Relaxed point defects in Mg6NbSb2N9 (C2/m)

Each is one defect in a periodic cell, named by the atoms that it adds and removes. Nearby atoms may have rearranged, and its site needn't be the most stable one. Unless it was free, the lattice is the bulk crystal's, which may come from another functional.

N in place of one Mg atom (Mg23N37Nb4Sb8, charge -1, atomic moments summing to 1.5 μB), loosely relaxed in r2SCAN+rVV10:
72
Lattice="0 -9.2996 0 6.2511 -4.6498 5.0783 -3.5964 0 10.1512" pbc="T T T"
N 1.001 -4.647 1.345
N 0.943 -7.568 1.386
N 0.94 -1.725 1.385
Mg 1.77 -9.296 2.473
Sb 1.857 -6.184 2.536
Sb 1.857 -3.112 2.536
Nb -0.779 -7.674 2.557
Nb -0.776 -1.621 2.557
N 2.714 -10.893 3.721
N -0.129 -9.301 3.717
N 2.714 -7.705 3.723
N 0.036 -6.241 3.741
N 0.035 -3.055 3.742
N 2.654 -4.649 3.773
Mg 3.573 -12.345 5.012
Mg 3.57 -6.261 5.016
Mg 0.864 -10.819 5.093
Mg 3.567 -9.3 5.058
Mg 0.866 -7.778 5.092
Mg 0.898 -4.65 5.089
N 5.392 -4.634 5.972
N 4.434 -10.939 6.393
N 1.855 -9.3 6.375
N -0.942 -7.671 6.387
N 4.436 -7.667 6.392
N 1.739 -6.264 6.404
N 4.197 -4.664 6.354
N -0.828 -4.648 6.399
N 1.739 -3.037 6.403
N -0.942 -1.628 6.387
Sb 2.677 -10.87 7.607
Mg -0.013 -9.299 7.571
Mg 5.355 -9.297 7.6
Sb 2.68 -7.731 7.607
Sb -0.034 -6.221 7.605
Sb -0.032 -3.081 7.603
Nb -2.732 -7.807 7.731
Mg 2.613 -4.651 7.693
Nb -2.735 -1.499 7.724
N 3.598 -12.328 8.824
N 0.911 -10.91 8.789
N -1.842 -9.299 8.78
N 3.498 -9.302 8.788
N 0.91 -7.693 8.792
N 3.596 -6.271 8.824
N -1.766 -6.248 8.824
N 0.81 -4.653 8.818
N -1.763 -3.046 8.826
Mg 1.772 -9.299 10.13
Mg -3.577 -6.187 10.148
Mg -0.889 -4.648 10.123
Mg -3.577 -3.112 10.146
Mg 1.799 -12.41 10.164
Mg -0.962 -10.815 10.158
Mg 4.411 -10.838 10.192
Mg -0.959 -7.779 10.159
Mg 4.413 -7.761 10.186
Mg 1.798 -6.187 10.161
Mg 4.447 -4.649 10.165
N 2.615 -10.872 11.442
N 0.009 -9.298 11.431
N 2.619 -7.724 11.443
N -0.004 -6.236 11.483
N 2.77 -4.647 11.503
N -0.008 -3.061 11.483
Sb 0.892 -10.828 12.629
Sb 0.893 -7.771 12.629
Mg 3.546 -9.299 12.661
Mg 0.928 -4.649 12.718
N 1.785 -12.259 13.842
N 1.785 -6.339 13.84
N 1.685 -9.299 13.889

N in place of one Mg atom (Mg23N37Nb4Sb8, charge -3), loosely relaxed in r2SCAN+rVV10:
72
Lattice="0 -9.2996 0 6.2511 -4.6498 5.0783 -3.5964 0 10.1512" pbc="T T T"
N 0.952 -4.65 1.348
N 0.856 -7.612 1.402
N 0.859 -1.693 1.4
Mg 1.73 -9.301 2.517
Sb 1.759 -6.19 2.593
Mg -0.902 -4.655 2.583
Sb 1.765 -3.113 2.593
N 2.651 -10.884 3.743
N -0.12 -9.301 3.732
N 2.652 -7.718 3.743
N 0.031 -6.216 3.782
N 2.629 -4.652 3.795
N 0.031 -3.082 3.781
Mg 6.21 -10.837 5.084
Mg -1.787 -9.302 5.097
Mg 3.537 -9.301 5.09
Mg 6.213 -7.765 5.077
Mg 0.844 -7.748 5.068
Mg -1.797 -6.214 5.096
Mg 3.609 -6.169 5.068
Mg 0.87 -4.652 5.097
Mg -1.798 -3.09 5.096
Mg 3.61 -3.134 5.07
Mg 0.843 -1.55 5.067
N 4.405 -10.9 6.411
N 1.852 -9.297 6.409
N -0.904 -7.666 6.375
N 4.407 -7.703 6.414
N 1.754 -6.25 6.435
N -0.852 -4.65 6.444
N 1.75 -3.05 6.436
N -0.906 -1.635 6.375
N 4.487 -4.652 6.464
Nb 5.384 -12.46 7.513
Mg 0.031 -9.3 7.504
Nb 5.383 -6.158 7.506
Sb 2.682 -10.874 7.633
Sb 2.679 -7.729 7.636
Sb -0.045 -6.228 7.622
Sb -0.045 -3.073 7.621
Mg 2.652 -4.653 7.671
N 3.6 -12.329 8.843
N 0.932 -10.925 8.823
N -1.52 -9.294 8.759
N 3.48 -9.302 8.838
N 0.929 -7.677 8.825
N 3.601 -6.276 8.843
N 0.795 -4.654 8.848
N -1.792 -6.274 8.858
N -1.789 -3.021 8.862
N -2.865 -9.307 9.218
Mg 1.81 -12.417 10.18
Mg 1.765 -9.301 10.162
Mg -0.95 -7.757 10.189
Mg 1.808 -6.185 10.181
Mg -0.918 -4.652 10.168
Mg -0.951 -1.541 10.191
N 2.598 -10.899 11.507
N -0.014 -9.3 11.458
N 2.598 -7.704 11.507
N -0.089 -6.245 11.493
N 2.771 -4.647 11.48
N -0.088 -3.057 11.493
Sb 0.829 -10.839 12.667
Mg 3.521 -9.301 12.693
Sb 0.831 -7.762 12.666
Nb 3.473 -12.469 12.835
Nb 3.478 -6.13 12.833
Mg 0.878 -4.652 12.763
N 1.652 -12.211 13.855
N 1.65 -9.302 13.916
N 1.653 -6.39 13.853

N in place of one Mg atom (Mg23N37Nb4Sb8, charge +2, atomic moments summing to 0.7 μB), loosely relaxed in r2SCAN+rVV10:
72
Lattice="0 -9.2996 0 6.2511 -4.6498 5.0783 -3.5964 0 10.1512" pbc="T T T"
N 0.86 -8.016 0.939
N 0.983 -4.739 1.343
N 0.868 -1.727 1.403
Mg -0.887 -4.665 2.533
Mg 1.756 -9.365 2.572
Sb 1.759 -3.107 2.613
Sb 1.851 -6.114 2.652
N -0.096 -9.294 3.72
N 2.637 -7.717 3.685
N 0.071 -6.312 3.678
N 2.694 -10.907 3.763
N 2.663 -4.648 3.815
N 0.048 -3.099 3.795
Mg -1.745 -3.121 5.019
Mg 3.676 -12.443 5.077
Mg 3.57 -9.321 5.11
Mg 0.874 -7.79 5.068
Mg 6.242 -7.75 5.078
Mg 3.648 -6.151 5.083
Mg -1.782 -6.122 5.07
Mg 0.905 -4.617 5.117
Mg 0.865 -1.546 5.061
Mg -1.78 -0.069 5.123
N 4.455 -10.935 6.396
N 1.844 -9.287 6.383
N -0.975 -7.709 6.441
N 4.419 -7.706 6.385
N 1.724 -6.265 6.413
N -0.84 -4.647 6.404
N 4.464 -4.659 6.482
N 1.736 -3.029 6.457
N -0.976 -1.574 6.472
Mg 0.035 -9.288 7.542
Nb 5.364 -6.143 7.483
Sb 2.639 -10.829 7.576
Sb 2.688 -7.722 7.608
Sb -0.031 -6.208 7.61
Mg 2.621 -4.689 7.631
Mg -2.688 -4.641 7.628
Sb -0.038 -3.076 7.63
Nb 5.176 -12.458 7.715
N 0.879 -10.89 8.819
N 3.477 -9.331 8.8
N 0.899 -7.702 8.806
N -1.775 -6.261 8.813
N 3.598 -6.294 8.841
N 0.799 -4.649 8.846
N -1.789 -3.014 8.83
N 3.598 -12.348 8.862
N -2.048 -9.201 9.202
Mg 1.748 -9.312 10.122
Mg -0.757 -7.673 10.107
Mg 1.81 -6.162 10.097
Mg 1.718 -3.142 10.119
N -2.82 -8.879 10.166
Mg -0.924 -4.651 10.153
Mg -0.952 -1.598 10.213
N 2.628 -10.87 11.418
N 0.008 -9.305 11.454
N 2.616 -7.717 11.453
N -0.075 -6.27 11.513
N 2.767 -4.648 11.515
N -0.064 -3.059 11.517
Nb 3.409 -12.263 12.559
Nb 3.399 -6.321 12.634
Sb 0.797 -10.839 12.688
Sb 0.81 -7.781 12.685
Mg 0.917 -4.632 12.748
N 1.775 -12.239 13.821
N 1.759 -6.338 13.845
N 1.659 -9.295 13.869
Mg 2.626 -10.79 15.182

N in place of one Mg atom (Mg23N37Nb4Sb8, charge -2, atomic moments summing to 0.7 μB), loosely relaxed in r2SCAN+rVV10:
72
Lattice="0 -9.2996 0 6.2511 -4.6498 5.0783 -3.5964 0 10.1512" pbc="T T T"
N 0.959 -4.652 1.346
N 0.855 -7.607 1.398
N 0.867 -1.692 1.39
Mg 1.729 -9.297 2.519
Sb 1.761 -6.185 2.601
Mg -0.897 -4.652 2.581
Sb 1.754 -3.125 2.601
N -0.12 -9.302 3.727
N 2.658 -7.714 3.743
N 2.652 -10.893 3.75
N 0.032 -6.224 3.794
N 2.637 -4.65 3.806
N 0.034 -3.082 3.785
Mg 6.222 -10.832 5.086
Mg 3.537 -9.298 5.098
Mg 0.848 -7.76 5.072
Mg 6.223 -7.768 5.073
Mg -1.778 -6.195 5.065
Mg 3.608 -6.174 5.07
Mg 0.871 -4.653 5.1
Mg -1.786 -3.088 5.083
Mg 3.607 -3.131 5.076
Mg 0.837 -1.55 5.073
Mg -1.793 -0.016 5.074
N 4.407 -10.901 6.408
N 1.843 -9.294 6.41
N -0.95 -7.683 6.413
N 4.411 -7.702 6.411
N 1.743 -6.258 6.439
N -0.85 -4.66 6.446
N 1.744 -3.048 6.443
N -0.912 -1.63 6.377
N 4.486 -4.65 6.46
Nb 5.384 -12.453 7.51
Mg 0.029 -9.318 7.529
Nb 5.384 -6.155 7.496
Sb 2.677 -10.869 7.633
Sb 2.68 -7.734 7.633
Sb -0.032 -6.228 7.632
Sb -0.045 -3.07 7.619
Mg 2.657 -4.652 7.668
N 0.915 -10.918 8.832
N -1.551 -9.327 8.839
N 3.479 -9.304 8.838
N 0.917 -7.688 8.825
N -1.792 -6.285 8.843
N 3.593 -6.278 8.842
N 3.589 -12.321 8.852
N 0.795 -4.657 8.852
N -1.781 -3.029 8.858
N -2.811 -9.31 9.223
Mg 1.791 -3.133 10.149
Mg 1.761 -9.291 10.158
Mg -0.947 -7.743 10.197
Mg 1.802 -6.19 10.174
Mg -0.918 -4.656 10.171
Mg -0.92 -1.593 10.213
N 2.596 -10.895 11.496
N -0.015 -9.304 11.46
N 2.598 -7.705 11.504
N -0.084 -6.245 11.498
N 2.779 -4.643 11.493
N -0.069 -3.057 11.514
Nb 3.425 -12.344 12.717
Sb 0.796 -10.825 12.687
Mg 3.529 -9.272 12.695
Sb 0.834 -7.759 12.67
Nb 3.471 -6.14 12.791
Mg 0.866 -4.659 12.765
N 1.693 -12.215 13.841
N 1.649 -9.315 13.903
N 1.674 -6.385 13.861

N in place of one Mg atom (Mg23N37Nb4Sb8, charge -4, atomic moments summing to 0.9 μB), loosely relaxed in r2SCAN+rVV10:
72
Lattice="0 -9.2996 0 6.2511 -4.6498 5.0783 -3.5964 0 10.1512" pbc="T T T"
N 0.954 -4.652 1.329
N 0.869 -7.621 1.397
N 0.873 -1.683 1.395
Nb -0.851 -7.884 2.431
Nb -0.849 -1.424 2.42
Mg 1.747 -9.301 2.53
Sb 1.743 -6.186 2.598
Mg -0.902 -4.652 2.576
Sb 1.744 -3.118 2.599
N 2.655 -10.886 3.738
N 2.655 -7.717 3.738
N -0.09 -9.304 3.804
N 0.038 -6.202 3.789
N 2.63 -4.652 3.783
N 0.038 -3.102 3.79
Mg 6.192 -10.841 5.099
Mg -1.788 -9.303 5.101
Mg 3.546 -9.301 5.104
Mg 0.837 -7.752 5.067
Mg 6.195 -7.764 5.094
Mg -1.781 -6.217 5.076
Mg 3.61 -6.168 5.083
Mg 0.864 -4.653 5.088
Mg -1.781 -3.084 5.074
Mg 3.613 -3.134 5.086
Mg 0.835 -1.551 5.064
N 4.398 -10.884 6.395
N 1.854 -9.296 6.42
N -0.914 -7.667 6.382
N 4.401 -7.718 6.397
N 1.735 -6.253 6.435
N 4.391 -4.651 6.413
N 1.734 -3.046 6.437
N -0.914 -1.634 6.383
N -0.854 -4.65 6.455
Mg 0.045 -9.3 7.508
Sb 2.706 -10.878 7.625
Sb 2.705 -7.721 7.626
Sb -0.038 -6.236 7.62
Sb -0.037 -3.066 7.62
Mg 2.647 -4.652 7.66
N 3.594 -12.339 8.847
N 0.937 -10.923 8.826
N -1.515 -9.296 8.759
N 0.934 -7.679 8.828
N 3.594 -6.264 8.847
N 0.79 -4.654 8.849
N 3.482 -9.302 8.853
N -1.792 -6.274 8.858
N -1.789 -3.023 8.862
N -2.858 -9.304 9.211
Mg 1.815 -12.418 10.175
Mg 1.773 -9.301 10.16
Mg -0.95 -7.754 10.19
Mg 1.814 -6.186 10.175
Mg -0.92 -4.652 10.171
Mg -0.95 -1.545 10.192
N 2.597 -10.901 11.507
N -0.013 -9.301 11.452
N 2.597 -7.702 11.507
N -0.088 -6.248 11.492
N 2.769 -4.649 11.485
N -0.088 -3.055 11.493
Sb 0.829 -10.838 12.669
Mg 3.517 -9.301 12.691
Sb 0.83 -7.764 12.667
Nb 3.474 -12.465 12.833
Nb 3.477 -6.133 12.835
Mg 0.868 -4.651 12.765
N 1.653 -12.213 13.853
N 1.65 -9.301 13.909
N 1.654 -6.389 13.852

N in place of one Nb atom (Mg24N37Nb3Sb8, charge +2, atomic moments summing to 1.4 μB), loosely relaxed in r2SCAN+rVV10:
72
Lattice="0 -9.2996 0 6.2511 -4.6498 5.0783 -3.5964 0 10.1512" pbc="T T T"
N 0.984 -7.714 1.207
N 0.952 -4.658 1.316
N 0.849 -1.638 1.334
Sb 1.764 -6.246 2.439
Mg 1.753 -9.289 2.51
Mg -0.888 -4.484 2.503
Sb 1.755 -3.112 2.566
N -0.19 -6.517 3.572
N 2.638 -7.687 3.697
N 2.538 -4.737 3.731
N 2.743 -10.943 3.792
N -0.021 -9.436 3.815
N 0.065 -3.108 3.789
Mg 3.469 -9.176 4.974
Mg 0.806 -7.846 5.047
Mg 3.542 -6.234 5.022
Mg -1.766 -3.092 5.047
Mg 6.245 -13.903 5.082
Mg -1.733 -9.319 5.073
Mg 6.217 -7.784 5.09
Mg 0.953 -4.569 5.144
Mg 3.64 -3.189 5.12
Mg 0.907 -1.597 5.09
N 4.488 -4.75 6.301
N 1.858 -9.326 6.379
N 4.379 -7.753 6.353
N -0.956 -7.695 6.407
N 1.703 -6.274 6.366
N -0.802 -4.662 6.395
N -0.927 -1.636 6.42
N 1.807 -3.044 6.453
N 4.661 -11.085 6.756
Nb 5.361 -5.957 7.545
Sb 2.575 -10.811 7.616
Mg -0.03 -9.31 7.601
Sb 2.701 -7.72 7.577
Sb 0.009 -6.215 7.618
Mg 2.707 -4.663 7.565
Mg -2.704 -4.648 7.632
Sb -0.027 -3.112 7.636
Nb -2.704 -1.55 7.636
N 4.97 -11.571 7.979
N 3.965 -12.147 8.686
N 0.927 -10.948 8.844
N -1.907 -9.318 8.823
N 3.493 -9.32 8.812
N 0.935 -7.71 8.778
N -1.733 -6.257 8.795
N 3.607 -6.244 8.794
N 0.866 -4.629 8.826
N -1.755 -3.058 8.824
Mg -0.828 -7.809 10.062
Mg -3.536 -6.192 10.15
Mg 1.829 -6.179 10.124
Mg -0.926 -4.667 10.125
Mg 1.78 -9.301 10.181
Mg -0.969 -1.537 10.187
Mg 4.399 -10.752 10.287
Mg 1.626 -3.152 10.263
N 2.777 -4.645 11.439
N 2.601 -10.927 11.479
N 0.035 -9.324 11.475
N 2.621 -7.715 11.474
N -0.054 -6.287 11.458
N -0.074 -3.06 11.533
Sb 0.869 -7.763 12.646
Nb 3.558 -12.429 12.665
Sb 0.859 -10.871 12.717
Mg 0.85 -4.671 12.708
N 1.807 -12.333 13.926
N 1.66 -9.319 13.916
N 1.801 -6.28 13.863

N in place of one Nb atom (Mg24N37Nb3Sb8, charge -2), loosely relaxed in r2SCAN+rVV10:
72
Lattice="0 -9.2996 0 6.2511 -4.6498 5.0783 -3.5964 0 10.1512" pbc="T T T"
Mg 0.008 -9.182 0.103
Mg 0.011 -6.24 0.07
N 1.062 -7.708 1.151
N 0.956 -4.649 1.282
N 0.87 -1.633 1.338
Sb 1.669 -6.309 2.447
Mg 1.71 -9.25 2.491
Nb -0.878 -1.267 2.526
Sb 1.736 -3.129 2.581
N -0.212 -6.326 3.614
N 2.681 -7.714 3.711
N 2.535 -4.756 3.706
N 2.769 -10.966 3.805
N 0.003 -9.46 3.847
N 0.051 -3.123 3.777
Mg -1.738 -9.265 5.018
Mg 3.488 -9.214 5.024
Mg 0.774 -7.824 4.973
Mg 3.563 -6.232 5.046
Mg -1.768 -3.091 5.03
Mg 6.203 -7.785 5.131
Mg 0.907 -4.605 5.079
Mg 0.882 -1.589 5.068
Mg 3.674 -12.477 5.197
N 4.47 -4.822 6.275
N 1.844 -9.323 6.408
N 4.381 -7.79 6.366
N -0.953 -7.693 6.393
N 1.696 -6.275 6.364
N -0.815 -4.655 6.399
N 1.766 -3.046 6.441
N -0.941 -1.641 6.426
N 4.534 -11.042 6.691
Sb 2.662 -10.813 7.635
Mg -0.009 -9.308 7.586
Mg 5.337 -9.223 7.624
Nb -2.678 -7.761 7.6
Sb 2.715 -7.719 7.576
Sb 0.012 -6.206 7.596
Mg -2.701 -4.642 7.624
Mg 2.767 -4.611 7.574
Sb -0.009 -3.101 7.622
Nb -2.708 -1.531 7.644
N 5.072 -11.842 7.847
N 3.863 -12.202 8.688
N 0.927 -10.932 8.839
N -1.901 -9.312 8.813
N 0.913 -7.691 8.782
N -1.726 -6.236 8.763
N 3.593 -6.231 8.808
N 0.871 -4.628 8.829
N -1.742 -3.055 8.826
N 3.455 -9.244 8.87
Mg -0.877 -7.758 10.117
Mg 1.818 -6.176 10.138
Mg -0.918 -4.669 10.143
Mg 4.44 -10.765 10.17
Mg 1.779 -9.29 10.182
Mg 1.68 -3.137 10.235
Mg -0.964 -1.536 10.191
N 2.793 -4.642 11.434
N 2.609 -10.924 11.476
N 0.056 -9.34 11.474
N 2.615 -7.716 11.481
N -0.003 -6.244 11.477
N -0.058 -3.062 11.524
Sb 0.857 -10.872 12.717
Sb 0.854 -7.751 12.651
Mg 0.83 -4.684 12.719
N 1.816 -12.348 13.908
N 1.672 -9.323 13.913
N 1.817 -6.298 13.869

N in place of one Nb atom (Mg24N37Nb3Sb8, charge -4), loosely relaxed in r2SCAN+rVV10:
72
Lattice="0 -9.2996 0 6.2511 -4.6498 5.0783 -3.5964 0 10.1512" pbc="T T T"
Mg 0.007 -9.177 0.136
N 1.024 -7.679 1.216
N 0.938 -4.618 1.277
N 0.838 -1.551 1.33
Mg 1.72 -9.244 2.528
Sb 1.6 -6.264 2.549
Mg -0.9 -4.652 2.539
Sb 1.7 -3.071 2.556
N 2.737 -10.927 3.706
N 2.72 -7.697 3.716
N 2.614 -4.649 3.684
N 0.031 -3.028 3.768
N 0.084 -6.101 3.864
N 0.128 -9.436 3.969
Mg 0.798 -7.756 4.999
Mg 3.549 -6.219 5.03
Mg -1.67 -6.144 4.987
Mg 0.907 -4.616 5.023
Mg -1.738 -3.11 5.037
Mg 3.657 -12.415 5.13
Mg 3.54 -9.255 5.066
Mg 0.927 -1.586 5.093
Mg 6.157 -10.887 5.237
Mg -1.683 -9.366 5.167
Mg 6.162 -7.74 5.187
N 4.4 -4.781 6.178
N 4.339 -10.741 6.274
N 1.815 -9.28 6.435
N -0.962 -7.686 6.38
N 4.396 -7.677 6.412
N 1.718 -6.284 6.433
N -0.821 -4.63 6.423
N 1.771 -3.065 6.432
N -0.929 -1.638 6.444
Sb 2.785 -10.804 7.52
Mg 2.631 -4.71 7.528
Mg 0.022 -9.311 7.616
Sb 2.729 -7.739 7.592
Sb -0.015 -6.213 7.606
Sb 0.017 -3.087 7.632
Nb 5.278 -5.768 7.703
N 4.565 -13.008 8.161
N 3.557 -12.479 8.826
N 0.968 -10.934 8.81
N -1.89 -9.295 8.826
N 0.913 -7.697 8.805
N -1.735 -6.237 8.775
N 0.82 -4.657 8.834
N -1.744 -3.036 8.836
N 3.503 -9.29 8.87
N 3.57 -6.247 8.853
Mg -0.968 -10.808 10.196
Mg 1.8 -9.324 10.151
Mg -0.909 -7.727 10.15
Mg 1.809 -6.177 10.152
Mg -0.937 -4.671 10.157
Mg 1.75 -3.154 10.168
N 0.059 -9.316 11.435
N 2.619 -10.92 11.456
N 2.635 -7.706 11.475
N 0.009 -6.233 11.469
N 2.785 -4.649 11.475
N -0.054 -3.032 11.474
Sb 0.842 -7.743 12.631
Nb 3.537 -12.428 12.696
Sb 0.857 -10.85 12.675
Mg 3.551 -9.309 12.691
Mg 0.814 -4.658 12.693
Nb 3.524 -6.218 12.77
N 1.823 -12.33 13.889
N 1.681 -9.28 13.855
N 1.813 -6.287 13.87

N in place of one Nb atom (Mg24N37Nb3Sb8, charge +1, atomic moments summing to 0.7 μB), loosely relaxed in r2SCAN+rVV10:
72
Lattice="0 -9.2996 0 6.2511 -4.6498 5.0783 -3.5964 0 10.1512" pbc="T T T"
N 0.997 -7.704 1.195
N 0.957 -4.662 1.305
N 0.86 -1.629 1.342
Sb 1.771 -6.238 2.446
Mg 1.737 -9.282 2.521
Nb -0.867 -1.262 2.53
Sb 1.744 -3.107 2.58
N -0.194 -6.475 3.571
N 2.645 -7.684 3.692
N 2.546 -4.738 3.722
N 2.765 -10.955 3.81
N -0.007 -9.439 3.836
N 0.056 -3.146 3.786
Mg 3.464 -9.178 4.978
Mg 0.792 -7.856 5.021
Mg 3.57 -6.225 5.043
Mg -1.762 -3.093 5.041
Mg 6.235 -13.9 5.107
Mg -1.71 -9.319 5.071
Mg 6.204 -7.777 5.116
Mg 0.947 -4.572 5.128
Mg 3.656 -3.201 5.143
Mg 0.877 -1.588 5.059
N 4.37 -7.784 6.343
N 4.481 -4.772 6.287
N 1.849 -9.326 6.383
N -0.96 -7.694 6.404
N 1.694 -6.275 6.358
N -0.805 -4.666 6.396
N -0.931 -1.646 6.429
N 1.8 -3.039 6.451
N 4.652 -11.056 6.755
Mg 2.73 -4.662 7.542
Sb 2.572 -10.801 7.611
Mg -0.027 -9.31 7.596
Mg 5.361 -9.132 7.583
Sb 2.714 -7.719 7.564
Sb 0.012 -6.218 7.613
Sb -0.029 -3.116 7.631
Nb -2.704 -1.553 7.647
N 4.971 -11.55 7.976
N 3.962 -12.132 8.685
N 0.925 -10.95 8.843
N -1.906 -9.323 8.821
N 3.481 -9.317 8.821
N 0.935 -7.709 8.774
N -1.732 -6.256 8.792
N 3.604 -6.239 8.799
N 0.872 -4.63 8.824
N -1.756 -3.063 8.829
Mg -0.843 -7.811 10.062
Mg 1.835 -6.186 10.122
Mg -0.925 -4.662 10.124
Mg 1.776 -9.3 10.175
Mg -3.54 -6.19 10.15
Mg -0.974 -1.543 10.195
Mg 4.399 -10.746 10.283
Mg 1.628 -3.154 10.26
N -0.049 -6.288 11.45
N 2.782 -4.646 11.435
N 2.599 -10.932 11.475
N 0.033 -9.329 11.469
N 2.619 -7.725 11.469
N -0.072 -3.066 11.534
Sb 0.87 -7.773 12.64
Nb 3.553 -12.43 12.661
Sb 0.854 -10.874 12.719
Mg 3.544 -9.299 12.711
Mg 0.846 -4.678 12.71
N 1.814 -12.337 13.926
N 1.66 -9.322 13.913
N 1.802 -6.298 13.85

N in place of one Nb atom (Mg24N37Nb3Sb8, charge -1, atomic moments summing to 0.7 μB), loosely relaxed in r2SCAN+rVV10:
72
Lattice="0 -9.2996 0 6.2511 -4.6498 5.0783 -3.5964 0 10.1512" pbc="T T T"
Mg 0.039 -6.237 0.048
Mg 0.008 -9.182 0.097
N 1.046 -7.704 1.166
N 0.953 -4.65 1.285
N 0.864 -1.635 1.343
Sb 1.715 -6.295 2.413
Mg 1.71 -9.246 2.489
Nb -0.88 -1.262 2.519
Sb 1.743 -3.132 2.58
N -0.22 -6.379 3.603
N 2.672 -7.699 3.704
N 2.533 -4.763 3.707
N 2.769 -10.965 3.81
N -0.006 -9.446 3.835
N 0.053 -3.136 3.78
Mg -1.724 -9.289 5.039
Mg 3.477 -9.194 4.997
Mg 0.784 -7.837 4.989
Mg 3.568 -6.227 5.044
Mg -1.764 -3.092 5.03
Mg 6.205 -7.785 5.123
Mg 0.923 -4.594 5.095
Mg 0.877 -1.587 5.056
Mg 3.669 -3.191 5.174
N 4.469 -4.804 6.283
N 1.848 -9.326 6.397
N 4.377 -7.791 6.36
N -0.953 -7.695 6.397
N 1.691 -6.277 6.36
N -0.81 -4.66 6.394
N 1.783 -3.042 6.445
N -0.934 -1.645 6.426
N 4.577 -11.05 6.719
Sb 2.623 -10.81 7.624
Mg -0.018 -9.309 7.59
Mg 5.35 -9.186 7.607
Nb -2.684 -7.781 7.597
Sb 2.714 -7.717 7.575
Sb 0.008 -6.213 7.604
Mg 2.751 -4.637 7.559
Sb -0.017 -3.111 7.621
N 5.003 -11.674 7.929
N 3.906 -12.184 8.693
N 0.928 -10.942 8.836
N -1.904 -9.316 8.813
N 3.466 -9.281 8.847
N 0.921 -7.701 8.779
N -1.725 -6.239 8.768
N 3.594 -6.237 8.807
N 0.876 -4.626 8.825
N -1.744 -3.057 8.826
Mg -0.884 -7.768 10.116
Mg 1.822 -6.18 10.135
Mg -0.918 -4.667 10.134
Mg 4.415 -10.756 10.228
Mg 1.776 -9.294 10.179
Mg -0.97 -1.535 10.196
Mg 1.653 -3.143 10.251
N 2.794 -4.642 11.432
N 2.608 -10.927 11.471
N 0.054 -9.34 11.476
N 2.625 -7.721 11.475
N 0.004 -6.248 11.471
N -0.065 -3.062 11.528
Sb 0.866 -7.757 12.645
Sb 0.862 -10.874 12.716
Mg 3.547 -9.302 12.706
Nb 3.539 -6.2 12.725
Mg 0.837 -4.684 12.716
N 1.813 -12.346 13.913
N 1.669 -9.323 13.914
N 1.816 -6.298 13.867

N in place of one Nb atom (Mg24N37Nb3Sb8, charge -3, atomic moments summing to 0.7 μB), loosely relaxed in r2SCAN+rVV10:
72
Lattice="0 -9.2996 0 6.2511 -4.6498 5.0783 -3.5964 0 10.1512" pbc="T T T"
Mg -0.011 -9.188 0.106
N 1.029 -7.713 1.181
N 0.933 -4.664 1.286
N 0.834 -1.639 1.312
Mg 1.697 -9.28 2.51
Sb 1.67 -6.319 2.465
Sb 1.708 -3.138 2.567
N -1.039 -7.369 3.206
N 2.699 -10.973 3.708
N 2.672 -7.726 3.72
N 2.527 -4.767 3.699
N -0.209 -6.349 3.786
N 0.039 -3.178 3.775
N 0.007 -9.529 3.869
Mg -1.732 -9.29 5.046
Mg 0.804 -7.882 5.041
Mg -1.752 -3.095 5.012
Mg 3.512 -9.254 5.062
Mg 6.175 -7.785 5.122
Mg 3.552 -6.209 5.053
Mg 0.874 -4.666 5.069
Mg 0.887 -1.626 5.072
Mg 3.66 -12.405 5.181
Mg 6.133 -10.905 5.231
N 4.312 -10.711 6.24
N 4.459 -4.769 6.295
N 1.783 -9.282 6.425
N -0.962 -7.699 6.425
N 4.379 -7.707 6.384
N 1.699 -6.268 6.392
N -0.826 -4.644 6.433
N 1.768 -3.071 6.437
N -0.942 -1.649 6.435
Sb 2.782 -10.824 7.538
Mg 0.01 -9.323 7.612
Mg 5.296 -9.281 7.562
Nb -2.678 -7.782 7.644
Sb 2.704 -7.728 7.582
Sb 0.01 -6.212 7.614
Nb 5.348 -5.939 7.581
Mg 2.751 -4.619 7.577
Sb 0.02 -3.09 7.641
N 0.966 -10.939 8.823
N -1.909 -9.311 8.833
N 0.909 -7.686 8.811
N -1.728 -6.24 8.778
N 3.583 -6.228 8.818
N 0.869 -4.634 8.841
N -1.748 -3.052 8.829
N 3.881 -12.164 8.853
N 3.47 -9.251 8.856
Mg 1.768 -9.308 10.149
Mg -0.896 -7.758 10.137
Mg 1.815 -6.168 10.136
Mg -0.929 -4.67 10.145
Mg 1.738 -3.116 10.214
Mg -0.975 -1.545 10.189
Mg 4.392 -10.72 10.256
N 0.042 -9.337 11.448
N 2.79 -4.643 11.448
N 2.599 -10.907 11.501
N 2.617 -7.701 11.475
N -0.017 -6.25 11.482
N -0.061 -3.074 11.5
Sb 0.838 -7.76 12.647
Sb 0.84 -10.871 12.696
Mg 3.539 -9.297 12.724
Nb 3.531 -6.206 12.702
Mg 0.821 -4.68 12.71
N 1.795 -12.354 13.899
N 1.663 -9.287 13.862
N 1.802 -6.295 13.864
